Relaxed point defects in NaBiPb2Se2S2 (R-3m)

Each is one defect in a periodic cell, named by the atoms that it adds and removes. Nearby atoms may have rearranged, and its site needn't be the most stable one. Unless it was free, the lattice is the bulk crystal's, which may come from another functional.

One Pb vacancy (Bi8Na8Pb15S16Se16), relaxed in r2SCAN+rVV10:
63
Lattice="-2.078 10.7975 0 10.3899 3.5992 0 14.5458 -1.1997 -14.2486" pbc="T T T"
S 14.545 1.193 -12.553
S 12.462 4.805 -12.558
S 16.626 4.803 -12.556
S 14.541 8.402 -12.574
S 20.783 11.999 -12.559
S 18.694 1.203 -12.544
S 20.781 4.802 -12.546
S 18.713 8.394 -12.545
Pb 14.537 3.597 -11.075
Pb 18.705 3.603 -11.064
Pb 12.479 7.203 -11.084
Pb 16.624 7.208 -11.075
Pb 20.786 7.202 -11.063
Pb 14.54 10.792 -11.075
Pb 18.703 10.803 -11.06
Pb 12.464 0.007 -11.049
Se 12.483 2.393 -8.853
Se 16.617 2.39 -8.853
Se 14.542 5.999 -8.86
Se 18.687 6.003 -8.863
Se 8.32 9.59 -8.856
Se 16.62 9.595 -8.859
Se 10.396 6.002 -8.848
Se 12.472 9.596 -8.847
Bi 10.431 1.176 -7.124
Bi 8.327 4.784 -7.147
Bi 12.474 4.847 -7.103
Bi 16.641 4.79 -7.145
Bi 6.196 8.369 -7.107
Bi 10.382 8.41 -7.115
Bi 14.532 8.403 -7.127
Bi 12.452 11.995 -7.113
Se 10.39 3.605 -5.46
Se 6.23 10.792 -5.46
Se 6.243 3.594 -5.442
Se 14.551 3.596 -5.446
Se 4.153 7.191 -5.444
Se 8.315 7.196 -5.448
Se 12.474 7.208 -5.445
Se 10.381 10.803 -5.432
Pb 8.348 2.372 -3.205
Pb 6.154 5.951 -3.152
Pb 4.156 2.49 -3.145
Pb 10.387 6.081 -3.148
Pb 8.352 9.534 -3.135
Pb 4.081 9.559 -3.142
Pb 10.464 13.19 -3.134
S 2.054 1.263 -1.693
S 8.342 4.755 -1.747
S 6.17 8.386 -1.696
S 4.207 11.993 -1.735
S 8.345 11.974 -1.693
S 4.314 4.711 -1.643
S 10.197 8.298 -1.63
S 2.071 8.612 -1.627
Na 2.071 3.706 -0.102
Na 0.088 7.146 -0.111
Na 4.061 7.155 -0.101
Na 6.269 3.584 -0.007
Na 10.393 3.607 -0.015
Na 8.263 7.155 0.001
Na 6.234 10.788 -0.01
Na 2.092 10.861 0
